Relaxed point defects in BiTa3O9 (Pnma)

Each is one defect in a periodic cell, named by the atoms that it adds and removes. Nearby atoms may have rearranged, and its site needn't be the most stable one. Unless it was free, the lattice is the bulk crystal's, which may come from another functional.

One interstitial Ta atom (Bi8O72Ta25, charge +5), loosely relaxed in r2SCAN:
105
Lattice="6.5445 -7.6802 0 -6.5445 -7.6802 0 0 0 -12.5652" pbc="T T T"
O 0.35 -13.414 -12.339
O 0.356 -5.782 -12.335
O 4.656 -7.502 -11.958
O -1.888 -4.018 -11.957
O -1.905 -11.773 -11.944
O -1.905 -7.422 -11.946
Bi -3.686 -5.967 -11.819
Bi 2.859 -5.548 -11.825
Ta 1.459 -9.599 -11.144
O 0.179 -11.149 -10.614
O 0.179 -8.049 -10.614
O -6.337 -7.891 -10.623
O 0.207 -3.624 -10.622
O -3.827 -7.769 -10.503
O 2.717 -3.75 -10.503
O 2.68 -11.003 -10.431
O 2.678 -8.195 -10.43
O -1.866 -9.599 -9.98
O 4.321 -5.778 -10.03
O -2.222 -5.739 -10.028
Ta 4.766 -7.71 -9.874
Ta -1.779 -3.806 -9.874
Ta -1.844 -11.49 -9.817
O 4.886 -9.598 -9.823
Ta -1.843 -7.708 -9.816
O 1.635 -13.402 -9.375
O 1.634 -5.795 -9.368
Ta -5.114 -7.716 -8.987
Ta 1.429 -3.802 -8.987
Ta 1.441 -11.6 -8.865
Ta 1.441 -7.597 -8.864
O 1.172 -9.599 -8.844
O 1.209 -1.918 -8.624
O -0.536 -11.968 -8.418
O -0.536 -7.231 -8.418
O 6.032 -7.216 -8.444
O -0.513 -4.3 -8.443
O -3.085 -11.284 -8.232
O -3.085 -7.913 -8.232
O 3.485 -7.81 -8.249
O -3.06 -3.706 -8.25
O 1.431 -11.837 -6.886
O 1.43 -7.365 -6.884
O -5.129 -7.325 -6.913
O 1.414 -4.188 -6.913
Bi -0.42 -13.453 -6.626
Bi -0.42 -5.742 -6.626
O -2.793 -5.759 -6.511
O 3.748 -5.756 -6.51
Ta -3.305 -7.66 -6.286
Ta 3.316 -7.699 -6.316
Ta 3.239 -3.851 -6.286
Ta -3.229 -3.812 -6.316
O 2.811 -9.599 -6.074
O -3.784 -9.598 -6.015
O -1.424 -11.273 -5.765
Bi 0.245 -9.598 -5.81
O -1.424 -7.924 -5.767
Bi 0.378 -1.918 -5.807
O 5.174 -7.931 -5.739
O -1.37 -3.586 -5.738
O 3.147 -7.395 -4.354
O -3.397 -4.124 -4.355
O 0.634 -11.26 -4.307
O 0.634 -7.938 -4.306
O -3.434 -7.419 -4.296
O 3.111 -4.099 -4.295
O -5.933 -8.009 -4.174
O 0.612 -3.507 -4.174
O -1.178 -13.427 -3.972
O -1.178 -5.771 -3.973
O -1.295 -9.598 -3.787
Ta -1.453 -11.533 -3.629
Ta -1.453 -7.665 -3.628
Ta 5.16 -7.651 -3.589
Ta -1.384 -3.867 -3.589
O -1.48 -1.919 -3.624
Ta 1.887 -11.549 -2.869
Ta 1.887 -7.648 -2.868
Ta -4.675 -7.636 -2.681
Ta 1.87 -3.88 -2.68
O 2.007 -9.599 -2.489
O -4.585 -9.598 -2.374
O 1.959 -5.794 -2.381
O -4.587 -5.723 -2.383
O -0.093 -11.712 -2.063
O -2.642 -11.31 -2.08
O -2.643 -7.886 -2.08
O 3.822 -7.766 -2.084
O -0.094 -7.482 -2.062
O -2.723 -3.752 -2.086
O -0.163 -15.107 -1.983
O -0.163 -4.09 -1.983
Bi 3.748 -9.598 -0.819
Bi -3.128 -9.597 -0.497
O -4.656 -7.786 -0.512
O 1.888 -3.729 -0.513
O -0.391 -1.919 -0.33
Ta -0.15 -11.607 -0.166
O 1.702 -10.95 -0.151
O 1.701 -8.247 -0.153
Ta -0.15 -7.586 -0.166
O -0.501 -9.598 -0.097
Ta 6.484 -7.675 -0.007
Ta -0.06 -3.842 -0.007

One interstitial Ta atom (Bi8O72Ta25, charge +4, atomic moments summing to 0.8 μB), loosely relaxed in r2SCAN:
105
Lattice="6.5445 -7.6802 0 -6.5445 -7.6802 0 0 0 -12.5652" pbc="T T T"
O 0.368 -13.433 -12.329
O 0.37 -5.764 -12.326
O -1.906 -11.775 -11.958
O 4.668 -7.501 -11.965
O -1.907 -7.423 -11.959
O -1.876 -4.015 -11.964
Bi -3.674 -5.932 -11.814
Bi 2.873 -5.588 -11.815
Ta 1.525 -9.598 -11.227
O 0.234 -11.236 -10.646
O 0.233 -7.961 -10.646
O -6.341 -7.873 -10.6
O 0.204 -3.642 -10.6
O 2.691 -11.085 -10.458
O 2.691 -8.11 -10.458
O -3.817 -7.772 -10.501
O 2.728 -3.747 -10.501
O -1.797 -9.599 -10
O 4.333 -5.777 -10.034
O -2.211 -5.74 -10.034
O 4.873 -9.598 -9.861
Ta 4.762 -7.709 -9.869
Ta -1.783 -3.807 -9.87
Ta -1.828 -11.487 -9.833
Ta -1.828 -7.709 -9.832
O 1.654 -5.779 -9.338
O -4.89 -5.739 -9.34
Ta -5.111 -7.716 -8.987
Ta 1.434 -3.803 -8.987
Ta 1.445 -11.595 -8.897
O 1.199 -9.598 -8.918
Ta 1.445 -7.603 -8.896
O 1.213 -1.918 -8.618
O -0.533 -11.965 -8.432
O -0.533 -7.231 -8.432
O 6.024 -7.226 -8.425
O -0.52 -4.29 -8.425
O -3.067 -11.27 -8.238
O -3.068 -7.927 -8.238
O 3.479 -7.834 -8.244
O -3.065 -3.683 -8.245
O 1.421 -11.828 -6.893
O 1.419 -7.372 -6.891
O -5.124 -7.328 -6.912
O 1.421 -4.189 -6.913
Bi -0.42 -13.462 -6.628
Bi -0.419 -5.73 -6.628
O -2.8 -5.756 -6.517
O 3.743 -5.758 -6.517
Ta -3.297 -7.667 -6.296
Ta 3.292 -7.691 -6.303
Ta -3.253 -3.818 -6.303
Ta 3.246 -3.841 -6.296
O 2.793 -9.598 -6.068
O -3.782 -9.598 -6.021
O -1.418 -11.287 -5.768
Bi 0.269 -9.596 -5.771
O -1.419 -7.911 -5.769
Bi 0.35 -1.917 -5.791
O 5.154 -7.933 -5.733
O -1.39 -3.584 -5.733
O 0.615 -11.253 -4.269
O 0.615 -7.944 -4.267
O -3.448 -7.421 -4.312
O 3.111 -7.416 -4.338
O -3.433 -4.102 -4.34
O 3.097 -4.097 -4.312
O -5.955 -8.016 -4.17
O 0.591 -3.501 -4.171
O -1.196 -13.435 -3.975
O -1.196 -5.764 -3.977
O -1.335 -9.598 -3.803
Ta -1.453 -11.537 -3.632
Ta -1.454 -7.661 -3.631
Ta 5.113 -7.654 -3.568
Ta -1.431 -3.864 -3.568
O -1.513 -1.919 -3.617
Ta 1.874 -11.54 -2.796
Ta 1.874 -7.658 -2.794
Ta -4.687 -7.635 -2.697
Ta 1.859 -3.882 -2.697
O 2.017 -9.599 -2.508
O -4.611 -9.599 -2.357
O 1.916 -5.773 -2.392
O -4.631 -5.744 -2.395
O -0.134 -11.719 -2.051
O -2.663 -11.301 -2.1
O -2.664 -7.896 -2.1
O 3.804 -7.706 -2.072
O -2.741 -3.812 -2.073
O -0.185 -15.137 -1.969
O -0.135 -7.475 -2.05
O -0.185 -4.061 -1.969
Bi 3.72 -9.6 -0.691
Bi -3.163 -9.599 -0.527
O -4.644 -7.783 -0.515
O 1.9 -3.732 -0.516
O 1.741 -11.065 -0.285
O 1.741 -8.13 -0.287
O -0.312 -1.918 -0.243
Ta -0.132 -11.634 -0.144
Ta -0.132 -7.562 -0.143
O -0.357 -9.598 -0.007
Ta 6.506 -7.682 -0.006
Ta -0.038 -3.836 -0.006

One interstitial Bi atom (Bi9O72Ta24, charge +5), loosely relaxed in r2SCAN:
105
Lattice="6.5445 -7.6802 0 -6.5445 -7.6802 0 0 0 -12.5652" pbc="T T T"
O 0.457 -13.438 -12.271
Bi -3.727 -5.757 -12.28
O 0.469 -5.758 -12.3
Bi 2.863 -5.758 -12.304
O -1.884 -11.789 -12.028
O 4.658 -7.415 -12.029
O -1.822 -7.393 -11.935
O -1.819 -4.131 -11.933
O 0.246 -8.047 -10.656
O 0.248 -3.475 -10.654
O 0.109 -11.158 -10.621
O 0.107 -0.361 -10.622
O 2.686 -7.219 -10.483
O 2.687 -4.305 -10.481
O 2.669 -12.036 -10.325
O -2.192 -9.638 -10.284
O 4.357 -9.565 -10.28
O -3.879 -7.166 -10.327
Ta -1.672 -7.894 -9.961
Ta -1.67 -3.63 -9.961
Ta -1.926 -11.567 -9.912
Ta 4.616 -7.634 -9.912
O 4.886 -5.76 -9.933
O -1.622 -5.763 -9.728
Ta 1.17 -11.315 -9.001
Ta -5.373 -7.887 -9.002
Ta 1.456 -7.642 -9.018
Ta 1.459 -3.88 -9.017
O 1.052 -5.761 -8.842
O 1.103 -13.441 -8.732
O 1.409 -9.547 -8.658
Bi -3.359 -5.764 -8.661
O 1.403 -1.976 -8.66
O -0.657 -11.59 -8.354
O -0.52 -7.771 -8.402
O 5.888 -7.608 -8.354
O -0.519 -3.76 -8.4
O -3.146 -11.302 -8.294
O 3.398 -7.896 -8.294
O -3.051 -7.845 -8.229
O -3.046 -3.68 -8.228
O 1.392 -11.69 -6.885
O -5.155 -7.512 -6.884
O 1.425 -7.323 -6.829
Bi -0.233 -5.753 -6.835
O 1.426 -4.198 -6.83
Bi -0.323 -13.445 -6.689
O -2.988 -5.76 -6.596
O 3.819 -5.759 -6.641
Ta 3.279 -7.613 -6.297
Ta 3.283 -3.904 -6.297
Ta 3.192 -11.365 -6.139
Ta -3.353 -7.835 -6.14
O -3.715 -9.669 -6.004
O 2.833 -9.532 -6.004
O -1.383 -11.324 -5.76
Bi 0.183 -9.56 -5.759
O 5.161 -7.875 -5.762
O -1.439 -7.849 -5.764
O -1.437 -3.675 -5.764
Bi 0.183 -1.959 -5.759
O -3.447 -7.374 -4.285
O 3.122 -7.37 -4.343
O 3.122 -4.15 -4.344
O -3.446 -4.148 -4.284
O 0.617 -11.248 -4.194
O -5.929 -7.951 -4.195
O 0.602 -7.92 -4.215
O 0.602 -3.6 -4.214
O -1.176 -13.44 -4.011
O -1.228 -5.761 -3.986
O -1.356 -9.589 -3.842
O -1.356 -1.931 -3.844
Ta -1.402 -11.549 -3.613
Ta 5.141 -7.651 -3.613
Ta -1.403 -7.635 -3.576
Ta -1.402 -3.886 -3.575
Ta 1.84 -11.54 -2.682
Ta -4.706 -7.66 -2.682
Ta 1.871 -7.651 -2.748
Ta 1.873 -3.869 -2.747
O -4.587 -9.602 -2.498
O 1.957 -9.597 -2.496
O -4.494 -5.76 -2.297
O 2.061 -5.76 -2.336
O -2.657 -11.286 -2.13
O -2.659 -7.9 -2.088
O 3.887 -7.913 -2.13
O -2.658 -3.617 -2.089
O -0.158 -15.078 -1.994
O -0.157 -11.802 -1.994
O -0.141 -7.387 -2.009
O -0.14 -4.132 -2.008
Bi -2.994 -9.619 -0.583
Bi 3.55 -9.574 -0.583
O 1.886 -7.888 -0.563
O 1.887 -3.632 -0.562
O 1.869 -11.312 -0.508
O -4.677 -7.891 -0.508
O -0.459 -9.594 -0.331
O -0.458 -1.922 -0.33
Ta -0.058 -11.504 -0.056
Ta -0.004 -7.668 -0.075
Ta 6.489 -7.676 -0.053
Ta -0.004 -3.832 -0.076

One interstitial Bi atom (Bi9O72Ta24, charge +3), loosely relaxed in r2SCAN:
105
Lattice="6.5445 -7.6802 0 -6.5445 -7.6802 0 0 0 -12.5652" pbc="T T T"
Ta 0.016 -15.338 -12.538
Ta 0.015 -3.859 -12.537
O 0.459 -13.44 -12.244
O 0.461 -5.759 -12.243
Bi -3.581 -5.777 -12.066
Bi 2.962 -5.738 -12.064
O -1.892 -11.759 -11.999
O 4.706 -7.455 -11.997
O -1.894 -7.444 -12.002
O -1.839 -4.063 -11.997
Bi 2.16 -9.599 -11.191
O 0.187 -11.287 -10.588
O 0.186 -7.912 -10.588
O 2.671 -11.71 -10.457
O -3.868 -7.523 -10.485
O 2.67 -7.491 -10.458
O 2.677 -3.993 -10.486
O 0.146 -3.515 -10.545
O 0.145 -0.323 -10.545
O -1.96 -9.599 -10.163
O 4.326 -9.599 -10.232
O 4.539 -5.77 -10.035
O -2 -5.749 -10.039
Ta -1.862 -11.491 -9.865
Ta -1.864 -7.708 -9.864
Ta 4.732 -7.665 -9.841
Ta -1.812 -3.854 -9.841
Ta -5.112 -7.733 -8.973
Ta 1.434 -3.787 -8.973
O 1.468 -13.481 -8.883
Ta 1.383 -11.616 -8.875
O 1.442 -9.599 -8.943
Ta 1.382 -7.584 -8.875
O 1.47 -5.718 -8.885
O 1.202 -1.919 -8.52
O -0.594 -11.833 -8.361
O -0.594 -7.365 -8.362
O 5.971 -7.372 -8.351
O -0.573 -4.146 -8.351
O -3.101 -11.246 -8.252
O -3.102 -7.952 -8.252
O 3.455 -7.879 -8.229
O -3.088 -3.639 -8.228
O 1.383 -11.748 -6.818
O 1.382 -7.451 -6.817
O -5.137 -7.425 -6.809
O 1.408 -4.097 -6.81
Bi -0.395 -13.446 -6.685
Bi -0.395 -5.752 -6.683
O 3.762 -5.773 -6.537
O -2.783 -5.745 -6.536
Ta 3.269 -11.497 -6.264
Ta -3.272 -7.668 -6.285
Ta 3.269 -7.702 -6.265
Ta 3.273 -3.85 -6.285
O -3.711 -9.6 -6.005
O 2.783 -9.6 -6.023
Bi 0.423 -1.92 -5.893
O -1.399 -11.301 -5.731
Bi 0.295 -9.599 -5.718
O 5.121 -8.026 -5.661
O -1.4 -7.9 -5.732
O -1.422 -3.495 -5.66
O -3.461 -7.415 -4.315
O 3.088 -7.408 -4.321
O -3.455 -4.111 -4.321
O 3.085 -4.105 -4.315
O 0.58 -11.203 -4.154
O -5.992 -8.078 -4.153
O 0.579 -7.997 -4.153
O 0.554 -3.444 -4.152
O -1.168 -13.428 -3.999
O -1.17 -5.772 -4.001
O -1.424 -9.6 -3.748
Ta -1.457 -11.529 -3.59
Ta -1.457 -7.67 -3.59
Ta 5.129 -7.599 -3.606
Ta -1.414 -3.921 -3.605
O -1.576 -1.921 -3.224
Ta 1.842 -11.571 -2.685
Ta -4.713 -7.669 -2.701
Ta 1.841 -7.629 -2.685
Ta 1.833 -3.851 -2.7
O 2.176 -9.6 -2.593
O -4.574 -9.6 -2.399
O -4.645 -5.78 -2.429
O 1.9 -5.74 -2.427
O -2.692 -11.331 -2.091
O -2.692 -7.869 -2.092
O 3.848 -7.541 -2.086
O -2.697 -3.98 -2.086
O -0.202 -11.798 -1.982
O -0.203 -7.4 -1.982
O -0.176 -15.12 -1.946
O -0.176 -4.081 -1.946
Bi 4.013 -9.6 -1.183
O 1.844 -11.288 -0.556
Bi -3.075 -9.598 -0.551
O 1.842 -7.913 -0.558
O -4.635 -7.831 -0.533
O 1.909 -3.687 -0.533
O -0.293 -1.919 -0.277
O -0.352 -9.6 -0.191
Ta -0.072 -11.574 -0.059
Ta -0.071 -7.623 -0.058

One interstitial Bi atom (Bi9O72Ta24, charge +4, atomic moments summing to 0.9 μB), loosely relaxed in r2SCAN:
105
Lattice="6.5445 -7.6802 0 -6.5445 -7.6802 0 0 0 -12.5652" pbc="T T T"
O 0.459 -13.438 -12.267
O 0.445 -5.758 -12.298
Bi 2.862 -5.757 -12.289
Bi -3.712 -5.756 -12.213
O -1.882 -11.813 -12.029
O -1.845 -7.43 -11.97
O 4.661 -7.391 -12.031
O -1.843 -4.093 -11.967
O 0.229 -8.042 -10.651
O 0.1 -11.153 -10.635
O 0.23 -3.48 -10.649
O 0.099 -0.365 -10.635
O 2.68 -7.241 -10.487
O 2.681 -4.281 -10.486
O 2.662 -11.951 -10.337
O -2.171 -9.636 -10.311
O 4.377 -9.566 -10.308
O -3.884 -7.25 -10.338
Ta -1.712 -7.864 -9.953
Ta -1.71 -3.659 -9.951
Ta -1.925 -11.552 -9.911
Ta 4.618 -7.649 -9.91
O -1.696 -5.762 -9.887
O 4.851 -5.761 -9.895
Ta 1.191 -11.318 -9.034
Ta -5.352 -7.883 -9.036
Ta 1.447 -7.648 -9.021
Ta 1.45 -3.873 -9.02
O 0.986 -13.441 -8.873
O 1.138 -5.761 -8.805
O 1.35 -9.544 -8.634
Bi -3.376 -5.76 -8.557
O 1.345 -1.978 -8.635
O -0.662 -11.549 -8.359
O -0.533 -7.657 -8.411
O 5.883 -7.65 -8.359
O -0.532 -3.869 -8.409
O -3.154 -11.28 -8.292
O 3.391 -7.918 -8.292
O -3 -7.948 -8.212
O -2.996 -3.574 -8.211
O 1.439 -11.78 -6.941
O -5.107 -7.422 -6.941
Bi -0.298 -13.446 -6.831
O 1.413 -7.365 -6.82
Bi -0.21 -5.756 -6.807
O 1.414 -4.156 -6.821
O 3.765 -5.759 -6.637
O -2.912 -5.761 -6.435
Ta 3.282 -7.624 -6.297
Ta 3.285 -3.895 -6.296
Ta 3.231 -11.366 -6.158
Ta -3.313 -7.835 -6.158
O -3.755 -9.66 -5.977
O 2.794 -9.542 -5.978
O -1.394 -11.309 -5.759
O -1.418 -7.883 -5.757
O 5.15 -7.889 -5.761
O -1.416 -3.642 -5.756
Bi 0.219 -9.56 -5.748
Bi 0.219 -1.961 -5.747
O -3.429 -7.421 -4.275
O 3.12 -7.374 -4.339
O -3.428 -4.101 -4.275
O 3.12 -4.147 -4.339
O 0.622 -11.269 -4.204
O -5.923 -7.931 -4.204
O 0.608 -7.916 -4.212
O 0.608 -3.604 -4.211
O -1.202 -13.441 -3.979
O -1.231 -5.761 -3.969
O -1.332 -9.59 -3.819
O -1.332 -1.93 -3.822
Ta -1.403 -11.552 -3.617
Ta -1.402 -7.641 -3.567
Ta 5.14 -7.648 -3.618
Ta -1.401 -3.88 -3.567
Ta 1.849 -11.541 -2.685
Ta -4.697 -7.659 -2.685
Ta 1.876 -7.655 -2.736
Ta 1.878 -3.866 -2.735
O -4.597 -9.601 -2.5
O 1.946 -9.599 -2.499
O -4.479 -5.76 -2.311
O 2.065 -5.76 -2.329
O -2.655 -11.279 -2.127
O -2.654 -7.907 -2.076
O 3.888 -7.921 -2.128
O -2.653 -3.609 -2.076
O -0.154 -15.073 -1.999
O -0.153 -11.806 -1.999
O -0.137 -7.392 -2.003
O -0.136 -4.127 -2.002
Bi -2.983 -9.603 -0.563
Bi 3.56 -9.59 -0.563
O 1.882 -7.891 -0.557
O 1.883 -3.629 -0.557
O 1.867 -11.315 -0.512
O -4.678 -7.887 -0.512
O -0.464 -9.601 -0.337
O -0.464 -1.915 -0.336
Ta -0.056 -11.512 -0.063
Ta -0.007 -7.674 -0.062
Ta 6.49 -7.67 -0.06
Ta -0.009 -3.827 -0.063

One interstitial Bi atom (Bi9O72Ta24, charge +2, atomic moments summing to 0.9 μB), loosely relaxed in r2SCAN:
105
Lattice="6.5445 -7.6802 0 -6.5445 -7.6802 0 0 0 -12.5652" pbc="T T T"
Ta -6.504 -7.646 -12.516
Ta 0.041 -3.868 -12.516
O 0.452 -13.43 -12.24
O 0.454 -5.767 -12.239
Bi 2.968 -5.732 -12.051
O -1.91 -11.76 -12.013
O 4.713 -7.487 -12.003
O -1.912 -7.442 -12.016
Bi -3.577 -5.784 -12.049
O -1.831 -4.034 -12.002
Bi 2.344 -9.599 -11.425
O 0.14 -11.316 -10.573
O 0.138 -7.883 -10.574
O 2.664 -11.686 -10.465
O -3.875 -7.511 -10.475
O 2.663 -7.513 -10.466
O 2.67 -4.01 -10.475
O 0.148 -3.572 -10.522
O 0.148 -0.267 -10.523
O -1.982 -9.6 -10.173
O 4.393 -9.6 -10.174
O 4.53 -5.771 -10.052
O -2.013 -5.749 -10.053
Ta -1.872 -11.491 -9.853
Ta -1.873 -7.709 -9.853
Ta 4.731 -7.665 -9.826
Ta -1.814 -3.854 -9.826
Ta -5.117 -7.711 -8.951
Ta 1.428 -3.809 -8.951
O 1.452 -13.461 -8.864
Ta 1.365 -11.563 -8.899
Ta 1.364 -7.638 -8.9
O 1.45 -5.739 -8.862
O 1.294 -9.6 -8.728
O 1.19 -1.92 -8.535
O -0.616 -11.839 -8.352
O -0.617 -7.364 -8.352
O 5.956 -7.37 -8.333
O -0.589 -4.148 -8.333
O 3.435 -11.309 -8.238
O -3.109 -11.238 -8.242
O -3.109 -7.961 -8.242
O 3.433 -7.891 -8.238
O 1.378 -11.757 -6.81
O -5.138 -7.43 -6.8
O 1.378 -7.444 -6.808
O 1.407 -4.091 -6.801
Bi -0.389 -13.441 -6.673
Bi -0.389 -5.756 -6.674
O -2.792 -5.757 -6.547
O 3.753 -5.761 -6.547
Ta 3.262 -11.504 -6.275
Ta -3.27 -7.669 -6.275
Ta 3.262 -7.691 -6.276
Ta 3.274 -3.845 -6.274
O -3.726 -9.6 -5.991
O 2.803 -9.6 -6.02
Bi 0.403 -1.919 -5.875
Bi 0.324 -9.599 -5.77
O -1.395 -11.289 -5.73
O 5.131 -7.969 -5.704
O -1.396 -7.912 -5.732
O -1.412 -3.551 -5.703
O -3.451 -7.408 -4.311
O 3.081 -7.404 -4.332
O -3.462 -4.116 -4.332
O 3.095 -4.112 -4.311
O -5.975 -8.047 -4.165
O 0.571 -3.473 -4.165
O 0.586 -11.163 -4.145
O 0.585 -8.037 -4.144
O -1.15 -13.423 -4.013
O -1.15 -5.778 -4.016
O -1.455 -9.6 -3.736
Ta -1.442 -11.523 -3.588
Ta -1.443 -7.677 -3.589
Ta 5.123 -7.606 -3.626
Ta -1.42 -3.915 -3.625
O -1.57 -1.92 -3.463
Ta 1.844 -11.555 -2.682
Ta -4.708 -7.662 -2.701
Ta 1.844 -7.646 -2.682
Ta 1.839 -3.857 -2.7
O 2.213 -9.6 -2.549
O -4.587 -9.6 -2.388
O -4.67 -5.775 -2.444
O 1.876 -5.745 -2.441
O -2.692 -11.33 -2.094
O -2.693 -7.87 -2.094
O 3.85 -7.535 -2.109
O -2.695 -3.986 -2.109
O -0.204 -11.785 -1.978
O -0.206 -7.41 -1.978
O 6.355 -7.506 -1.938
O -0.189 -4.014 -1.938
Bi 4.149 -9.601 -1.177
O 1.824 -11.317 -0.567
Bi -3.071 -9.597 -0.561
O 1.821 -7.885 -0.569
O -4.615 -7.79 -0.54
O 1.93 -3.73 -0.539
O -0.395 -9.599 -0.21
O -0.147 -1.919 -0.137
Ta -0.079 -11.558 -0.034
Ta -0.079 -7.635 -0.034

O in place of one Ta atom (Bi8O73Ta23, charge +1), loosely relaxed in r2SCAN:
104
Lattice="6.5445 -7.6802 0 -6.5445 -7.6802 0 0 0 -12.5652" pbc="T T T"
Ta -0.017 -7.842 -12.561
Ta 0.015 -11.662 -12.508
Ta 0.027 -4.021 -12.52
O 0.49 -5.788 -12.263
O 0.539 -13.384 -12.186
Bi -3.858 -6.058 -12.156
O 4.74 -7.714 -12.055
O -1.851 -3.808 -12.082
O -1.867 -11.734 -12.022
O -1.856 -7.525 -12.009
Bi 3.023 -5.753 -11.919
O 0.139 -11.216 -10.556
O 0.204 -7.941 -10.599
O 0.174 -3.541 -10.611
O 2.667 -11.721 -10.46
O -3.878 -7.5 -10.459
O 2.764 -7.489 -10.502
O 2.67 -4.059 -10.496
O 0.132 -0.287 -10.395
O -2.019 -9.609 -10.192
O 4.618 -5.794 -10.175
O 4.531 -9.585 -10.088
O -1.862 -5.756 -10.101
Ta -1.865 -7.663 -9.861
Ta -1.911 -3.805 -9.895
Ta -1.846 -11.49 -9.83
Ta 4.839 -7.715 -9.771
Ta 1.426 -11.507 -8.99
Ta -5.187 -7.696 -8.954
Ta 1.461 -7.713 -9.012
Ta 1.372 -3.813 -8.978
O 1.403 -13.443 -8.769
O 1.408 -5.756 -8.832
O 1.245 -9.595 -8.62
O 1.203 -1.93 -8.473
O -0.615 -11.843 -8.364
O -0.574 -7.427 -8.393
O -0.606 -4.103 -8.404
O -3.134 -11.296 -8.26
O 3.436 -11.272 -8.241
O 3.447 -7.955 -8.243
O -3.093 -7.922 -8.239
O 5.931 -7.347 -8.211
O 1.393 -11.731 -6.803
O 1.388 -7.456 -6.847
Bi -0.355 -5.874 -6.8
O 1.372 -4.025 -6.8
Bi -0.278 -13.415 -6.671
O -5.129 -7.401 -6.678
O -2.799 -5.765 -6.548
O 3.692 -5.783 -6.543
Ta 3.239 -7.762 -6.324
Ta -3.284 -7.75 -6.277
Ta -3.281 -3.906 -6.302
Ta 3.322 -3.922 -6.278
O -3.67 -9.623 -6.025
O 2.821 -9.62 -5.989
Bi 0.399 -2.216 -5.864
O -1.393 -11.295 -5.763
O -1.344 -7.852 -5.762
Bi 0.3 -9.624 -5.737
O 5.108 -7.908 -5.712
O -1.4 -3.565 -5.74
O -3.329 -7.446 -4.285
O 3.039 -7.408 -4.332
O -3.42 -4.094 -4.314
O 3.092 -4.025 -4.3
O 0.584 -11.376 -4.204
O 0.616 -7.869 -4.189
O 0.575 -3.751 -4.224
O -1.427 -13.384 -3.909
O -5.994 -7.356 -3.932
O -1.244 -9.605 -3.847
O -1.255 -5.74 -3.849
Ta 4.971 -7.65 -3.711
O -1.213 -1.879 -3.696
Ta -1.341 -7.649 -3.602
Ta -1.421 -3.835 -3.602
Ta -1.451 -11.522 -3.53
O -4.756 -9.54 -2.837
Ta 1.823 -11.559 -2.722
Ta 1.846 -7.595 -2.676
Ta 1.834 -3.783 -2.687
O 1.955 -9.59 -2.583
Ta -4.431 -7.67 -2.57
O 0.05 -15.031 -2.507
O -4.35 -5.709 -2.259
O 2.032 -5.709 -2.332
O -2.721 -11.146 -2.071
O -2.512 -8.088 -2.08
O 3.866 -7.874 -2.105
O -2.695 -3.561 -2.122
O -0.165 -11.804 -1.95
O -0.103 -7.382 -1.947
O -0.194 -3.998 -1.939
Bi 3.476 -9.687 -0.656
O -4.526 -7.911 -0.643
O 1.778 -3.425 -0.568
O 1.875 -11.184 -0.55
O 1.893 -7.992 -0.535
O -0.684 -1.635 -0.443
Bi -2.928 -9.612 -0.301
O -0.461 -9.628 -0.3
O 5.798 -8.008 -0.307

O in place of one Ta atom (Bi8O73Ta23, charge +3, atomic moments summing to 1.7 μB), loosely relaxed in r2SCAN:
104
Lattice="6.5445 -7.6802 0 -6.5445 -7.6802 0 0 0 -12.5652" pbc="T T T"
O 0.489 -5.713 -12.244
O -0.066 -13.609 -12.087
O 4.753 -7.375 -12.068
Bi 2.793 -5.716 -12.099
O -1.883 -11.68 -12.048
O -1.879 -7.246 -11.961
O -1.921 -4.26 -12.001
Bi -3.531 -5.772 -11.941
O 0.198 -11.356 -10.619
O 0.164 -7.943 -10.639
O 0.146 -3.533 -10.619
O 2.736 -7.382 -10.531
O 2.668 -4.104 -10.489
O 0.137 -0.325 -10.465
O 2.698 -11.958 -10.415
O -3.864 -7.268 -10.418
O -2.058 -9.596 -10.272
O 4.436 -9.607 -10.292
O 4.707 -5.757 -9.957
Ta 4.813 -7.71 -9.869
Ta -1.86 -11.512 -9.837
Ta -1.845 -7.699 -9.825
O -1.768 -5.752 -9.809
Ta -1.819 -3.801 -9.815
Ta 1.457 -7.719 -9.077
Ta 1.393 -11.519 -8.954
Ta -5.227 -7.728 -9.002
Ta 1.408 -3.833 -9
O 1.307 -9.614 -8.756
O 1.223 -5.766 -8.835
O 1.213 -13.467 -8.684
O 1.272 -1.94 -8.525
O -0.563 -7.632 -8.365
O -0.598 -11.622 -8.341
O -3.134 -11.312 -8.261
O 3.408 -11.265 -8.264
O -3.129 -7.959 -8.256
O 3.432 -7.98 -8.314
O -0.58 -3.861 -8.324
O 5.917 -7.537 -8.247
O 1.392 -7.46 -6.874
Bi -0.341 -5.962 -6.872
Bi -0.25 -13.481 -6.806
O 1.391 -11.719 -6.809
O 1.393 -4.096 -6.802
O -5.157 -7.444 -6.656
O 3.674 -5.808 -6.573
O -2.872 -5.793 -6.548
Ta 3.253 -7.785 -6.402
Ta -3.299 -7.789 -6.294
Ta -3.245 -3.935 -6.295
Ta 3.341 -3.95 -6.279
Bi 0.368 -2.256 -6.092
O -3.702 -9.665 -6.039
O 2.8 -9.626 -6.036
Bi 0.348 -9.696 -5.84
O -1.357 -7.857 -5.786
O -1.379 -11.355 -5.717
O 5.087 -7.906 -5.714
O -1.389 -3.608 -5.735
O -3.337 -7.515 -4.281
O 2.997 -7.43 -4.348
O 3.121 -4.082 -4.287
O -3.41 -4.028 -4.319
O 0.602 -11.222 -4.185
O 0.62 -8.027 -4.195
O 0.623 -3.483 -4.194
O -1.21 -5.742 -3.969
O -1.258 -13.463 -3.796
O -1.413 -9.609 -3.779
O -6.028 -7.798 -3.778
Ta 4.845 -7.662 -3.733
Ta -1.296 -7.65 -3.662
O -1.407 -1.9 -3.674
Ta -1.408 -11.513 -3.557
Ta -1.396 -3.829 -3.583
Ta 1.879 -11.552 -2.73
Ta 1.823 -7.662 -2.661
O -4.674 -5.758 -2.71
Ta 1.857 -3.842 -2.711
O -6.471 -7.742 -2.489
Ta -4.262 -7.613 -2.502
O 2.053 -5.733 -2.379
O 1.878 -9.617 -2.331
O -4.573 -9.532 -2.348
O 3.825 -7.881 -2.073
O -2.694 -3.648 -2.067
O -2.684 -11.262 -2.04
O -2.427 -7.891 -2.024
O -0.088 -7.351 -2.003
O -0.122 -4.145 -2.011
O -0.153 -11.716 -1.947
Bi 3.685 -9.563 -0.552
O -4.421 -7.265 -0.562
O 1.856 -7.81 -0.497
O 1.843 -3.603 -0.505
O -0.684 -2.02 -0.459
O 1.859 -11.809 -0.448
Bi -2.972 -9.771 -0.405
O -0.431 -9.544 -0.265
O -0.785 -14.426 -0.241
Ta -0.04 -11.358 -0.015
Ta 0.01 -7.533 -0.012
Ta -0.06 -3.694 -0.04
